Relaxed point defects in Cd4SSeTe2 (I-4)

Each is one defect in a periodic cell, named by the atoms that it adds and removes. Nearby atoms may have rearranged, and its site needn't be the most stable one. Unless it was free, the lattice is the bulk crystal's, which may come from another functional.

Cd in place of one Te atom (Cd25S6Se6Te11, charge -1, atomic moments summing to 0.5 μB), relaxed in r2SCAN+rVV10:
48
Lattice="3.1241 -9.3722 -6.2254 3.1241 9.3722 -6.2254 9.3722 -3.1241 6.2254" pbc="T T T"
Se 6.273 -3.09 -9.274
Te 9.311 -0.099 -9.292
Cd 4.636 -4.545 -7.793
Cd 7.975 -1.925 -7.491
Cd 5.058 2.064 -7.217
Cd 6.101 -0.364 -6.358
Te 6.23 -6.303 -6.238
Te 12.396 -0.119 -6.231
Te 6.231 6.186 -6.24
S 9.573 -3.279 -6.074
Cd 7.452 1.904 -5.438
Cd 4.3 -1.741 -4.896
Cd 4.495 -7.911 -4.691
Cd 7.963 -4.688 -4.694
Cd 4.408 4.654 -4.669
Cd 14.183 -4.58 -4.579
Cd 10.778 -1.64 -4.466
Se 9.155 0.155 -3.385
Se 3.14 -6.232 -3.153
Te 6.233 -3.029 -3.232
Se 3.097 -0.07 -3.152
Se 9.382 -6.28 -3.12
Te 6.228 3.099 -3.136
Te 12.467 3.104 -3.132
Se 9.354 6.225 -3.14
Te 12.735 -2.933 -2.83
Cd 4.795 -4.792 -1.651
Cd 10.815 1.324 -1.685
Cd 7.758 -7.688 -1.56
Cd 11.032 -4.813 -1.622
Cd 7.809 -1.29 -1.645
Cd 4.712 1.332 -1.565
Cd 10.96 -11.163 -1.511
Cd 1.499 -1.417 -1.513
Cd 7.824 4.759 -1.536
S 12.311 -6.434 -0.109
S 6.32 -6.158 -0.117
Te 9.357 -3.098 -0.097
S 6.24 -0.034 -0.029
S 12.374 0.093 -0.019
S 12.469 6.199 0.015
Te 9.432 3.098 0.053
Cd 10.994 -7.885 1.497
Cd 7.658 -4.703 1.482
Cd 11.123 -1.557 1.474
Cd 4.825 -1.529 1.498
Cd 7.622 1.486 1.493
Te 9.354 -0.073 3.088

One interstitial Cd atom (Cd65S16Se16Te32, charge +2), relaxed in r2SCAN+rVV10:
129
Lattice="0 -12.4963 -12.4507 -12.4963 0 -12.4507 12.4963 0 -12.4507" pbc="T T T"
Cd -1.615 -10.723 -32.658
Te -0.047 -12.47 -31.097
Te 6.237 -12.489 -31.123
S 3.106 -9.362 -31.111
Cd -4.507 -10.883 -29.601
Cd 1.724 -10.858 -29.576
Cd -1.746 -7.862 -29.641
Se -3.139 -12.48 -27.998
Se 3.104 -12.478 -28.003
Te 6.228 -9.352 -27.999
Te -0.034 -9.347 -27.988
Se 3.108 -6.22 -27.996
Cd -1.494 -4.891 -26.62
Cd -7.765 -11.114 -26.413
Cd -1.519 -11.133 -26.409
Cd 4.681 -11.069 -26.41
Cd -4.772 -7.631 -26.438
Cd 1.53 -7.638 -26.431
S -6.249 -12.486 -24.895
S 6.208 -12.454 -24.883
Te -3.176 -9.386 -24.928
Te 3.093 -9.338 -24.859
S -0.038 -6.213 -24.823
Cd -4.875 -11.002 -23.354
Cd 1.38 -11.011 -23.369
Cd -11.125 -10.934 -23.381
Cd 7.623 -10.942 -23.385
Cd -7.663 -7.757 -23.374
Cd 4.907 -7.77 -23.379
Cd -4.998 -4.715 -23.382
Cd 1.654 -4.707 -23.359
Cd -1.412 -1.355 -23.396
Cd -1.428 -7.949 -23.334
Cd -1.552 -4.669 -23.328
Te -9.39 -12.488 -21.812
Te 3.122 -12.493 -21.773
Te 9.325 -12.481 -21.764
Se -6.276 -9.38 -21.795
Se 6.251 -9.371 -21.774
Se 0.002 -3.096 -21.802
Se 0.016 -9.409 -21.743
Te -3.205 -6.268 -21.704
Te 3.188 -6.29 -21.713
Cd -7.89 -10.753 -20.173
Cd -1.619 -10.792 -20.167
Cd 4.642 -10.75 -20.187
Cd -10.9 -7.983 -20.187
Cd 1.614 -8.016 -20.164
Cd 7.858 -7.978 -20.194
Cd -7.884 -4.499 -20.209
Cd 4.678 -4.475 -20.159
Cd -4.67 -1.732 -20.161
Cd 1.686 -1.62 -20.068
Cd -4.817 -8.146 -20.018
Cd -1.586 -4.496 -20.019
Te 6.24 -12.485 -18.662
S -3.113 -9.381 -18.652
S 3.134 -9.375 -18.662
S 9.36 -9.376 -18.684
Te -6.266 -6.209 -18.65
Te 6.247 -6.25 -18.666
S 3.129 -3.125 -18.653
Te 0.027 -6.273 -18.634
S -3.147 -3.097 -18.646
Cd -10.747 -4.643 -17.182
Cd 7.989 -4.627 -17.186
Cd -7.997 -1.606 -17.154
Cd -4.535 -10.88 -17.134
Cd 1.749 -10.885 -17.148
Cd -1.753 -7.857 -17.112
Cd 4.502 -7.851 -17.144
Cd -8.022 -7.846 -17.132
Cd -4.501 -4.63 -17.111
Cd 1.747 -4.623 -17.113
Cd -1.759 -1.602 -17.103
Cd 4.496 -1.581 -17.131
Se -3.102 -12.48 -15.566
Se 3.134 -12.488 -15.567
Te 0.017 -9.36 -15.564
Te 6.238 -9.38 -15.568
Se 9.333 -6.277 -15.598
Se 3.125 -6.247 -15.558
Te -6.249 -3.104 -15.56
Te 6.245 -3.141 -15.559
Se -3.124 -6.242 -15.549
Te -0.005 -3.121 -15.549
Cd 7.589 -1.188 -14.122
Cd -1.517 -11.066 -13.969
Cd -4.732 -7.618 -13.959
Cd 1.514 -7.612 -13.955
Cd -7.724 -4.874 -13.984
Cd 4.698 -4.862 -13.952
Cd -4.731 -1.377 -13.951
Cd 1.505 -1.375 -13.959
Cd -10.974 -1.337 -13.981
Cd -1.521 -4.862 -13.949
S 0.011 -12.46 -12.471
Te 3.125 -9.368 -12.458
S 6.228 -6.257 -12.457
Te -9.311 -3.063 -12.51
Te 9.316 -3.099 -12.55
Te -3.126 -9.357 -12.445
S -6.243 -6.239 -12.441
S -0.003 -6.241 -12.445
Te -3.128 -3.119 -12.445
Te 3.109 -3.117 -12.446
S -0.01 0 -12.44
Cd -1.386 -7.743 -10.922
Cd -4.86 -4.723 -10.921
Cd 1.366 -4.725 -10.923
Cd -7.594 -1.497 -10.902
Cd -1.386 -1.524 -10.923
Cd 4.833 -1.507 -10.93
Se -0.008 -9.355 -9.336
Te -3.129 -6.241 -9.333
Te 3.108 -6.245 -9.334
Se -6.244 -3.119 -9.331
Se -0.004 -3.12 -9.335
Se 6.234 -3.094 -9.328
Te -3.125 -0.004 -9.332
Cd -1.611 -4.499 -7.752
Cd 1.602 -1.751 -7.746
Cd -4.647 -1.734 -7.739
Te -0.007 -6.238 -6.227
S -3.127 -3.116 -6.234
S 3.126 -3.118 -6.228
Te 0.015 -0.005 -6.213
Cd -1.753 -1.601 -4.733
Te 0.032 -3.081 -3.142

One Cd vacancy (Cd63S16Se16Te32, charge -2), relaxed in r2SCAN+rVV10:
127
Lattice="0 -12.4963 -12.4507 -12.4963 0 -12.4507 12.4963 0 -12.4507" pbc="T T T"
Te -3.081 -12.488 -34.229
Cd -1.523 -10.641 -32.714
S -3.12 -9.376 -31.13
Cd 1.729 -10.904 -29.657
Cd -4.512 -10.874 -29.596
Cd -1.739 -7.847 -29.621
Se -9.373 -12.487 -27.98
Se 3.121 -12.493 -28.026
Te -6.278 -9.399 -27.985
Te 0.003 -9.376 -28.024
Cd -1.525 -11.112 -26.426
Cd 4.74 -11.123 -26.429
Cd -4.747 -7.634 -26.433
Cd 1.513 -7.623 -26.429
Cd -1.524 -4.845 -26.417
Cd -7.892 -11.008 -26.281
S -6.285 -12.487 -24.888
Te -3.133 -9.374 -24.897
Te 3.127 -9.372 -24.905
S 0.001 -6.242 -24.904
Te -3.104 -3.108 -24.868
S -12.401 -12.407 -24.834
Te -9.564 -9.523 -24.654
Cd -7.705 -7.84 -23.5
Cd -4.917 -10.969 -23.369
Cd 1.381 -10.981 -23.38
Cd 7.68 -10.987 -23.378
Cd -1.387 -7.756 -23.383
Cd 4.876 -7.761 -23.372
Cd -4.866 -4.734 -23.387
Cd 1.385 -4.689 -23.395
Cd -1.277 -1.428 -23.429
Te -9.623 -12.29 -22.023
Se -12.327 -9.57 -21.912
Te -3.133 -12.494 -21.796
Se -6.283 -9.36 -21.789
Se -0.001 -9.37 -21.789
Se 6.26 -9.379 -21.791
Te -9.356 -6.283 -21.775
Te -3.125 -6.248 -21.779
Te 3.121 -6.242 -21.793
Se -6.244 -3.124 -21.785
Se 0.017 -3.1 -21.786
Cd -7.981 -10.86 -20.325
Cd -10.973 -8.087 -20.276
Cd 1.734 -1.632 -20.309
Cd -1.614 -10.759 -20.19
Cd 4.649 -10.746 -20.184
Cd -4.665 -8.014 -20.208
Cd 1.614 -7.987 -20.186
Cd 7.88 -7.98 -20.207
Cd -7.869 -4.516 -20.202
Cd -1.584 -4.478 -20.211
Cd 4.646 -4.486 -20.2
Cd -4.616 -1.725 -20.211
Te -6.274 -12.47 -18.717
Te 0.003 -12.494 -18.668
S -9.376 -9.386 -18.707
S -3.125 -9.368 -18.675
S 3.122 -9.376 -18.663
Te -12.479 -6.262 -18.701
Te -6.244 -6.249 -18.671
Te -0.002 -6.244 -18.676
Te 6.248 -6.25 -18.684
S -9.365 -3.114 -18.667
S -3.121 -3.126 -18.676
S 3.118 -3.105 -18.696
Te -6.247 -0.004 -18.67
Te -0.008 -0.011 -18.719
Cd -4.516 -10.899 -17.163
Cd -8.011 -7.884 -17.189
Cd -10.755 -4.648 -17.159
Cd 1.756 -4.632 -17.161
Cd 7.989 -4.64 -17.158
Cd -1.727 -1.591 -17.169
Cd 4.512 -1.599 -17.177
Cd 1.735 -10.88 -17.103
Cd -1.723 -7.877 -17.129
Cd 4.512 -7.855 -17.136
Cd -4.498 -4.639 -17.147
Cd -8.011 -1.581 -17.121
Se -3.121 -12.488 -15.57
Te -6.249 -9.365 -15.567
Se -9.361 -6.258 -15.572
Se 3.109 -6.258 -15.557
Se -3.118 -6.248 -15.558
Se 9.372 -6.248 -15.566
Te -12.482 -3.124 -15.562
Te -6.247 -3.12 -15.559
Te -0.005 -3.135 -15.558
Te 6.248 -3.117 -15.567
Se -3.135 -0.007 -15.559
Te 0.001 -9.368 -15.516
Cd -7.778 -4.856 -13.952
Cd 4.73 -4.877 -13.98
Cd 1.521 -1.388 -13.976
Cd 7.791 -1.388 -13.964
Cd -1.449 -11.203 -13.903
Cd 1.635 -7.726 -13.855
Cd -4.705 -7.648 -13.943
Cd -1.489 -4.904 -13.938
Cd -4.769 -1.354 -13.942
Cd -11.047 -1.321 -13.905
S 6.246 -6.25 -12.455
S -6.243 -6.25 -12.451
Te -9.36 -3.098 -12.453
Te -3.126 -3.125 -12.464
S -0.001 -0.002 -12.455
S 6.259 0 -12.451
Te -3.084 -9.379 -12.446
S 0.015 -6.284 -12.435
Te 3.121 -3.132 -12.446
Cd 1.395 -4.782 -10.906
Cd -4.866 -4.727 -10.916
Cd -1.388 -1.524 -10.928
Cd 4.876 -1.522 -10.933
Cd -1.245 -7.889 -10.839
Cd -7.743 -1.392 -10.808
Te -3.091 -6.276 -9.381
Se -6.266 -3.1 -9.36
Se 0.001 -3.133 -9.343
Te 3.127 -0.001 -9.336
Cd -1.616 -4.53 -7.752
Cd 1.6 -1.751 -7.737
Cd -4.661 -1.744 -7.744
S -3.126 -3.126 -6.236
Cd -1.745 -1.617 -4.692
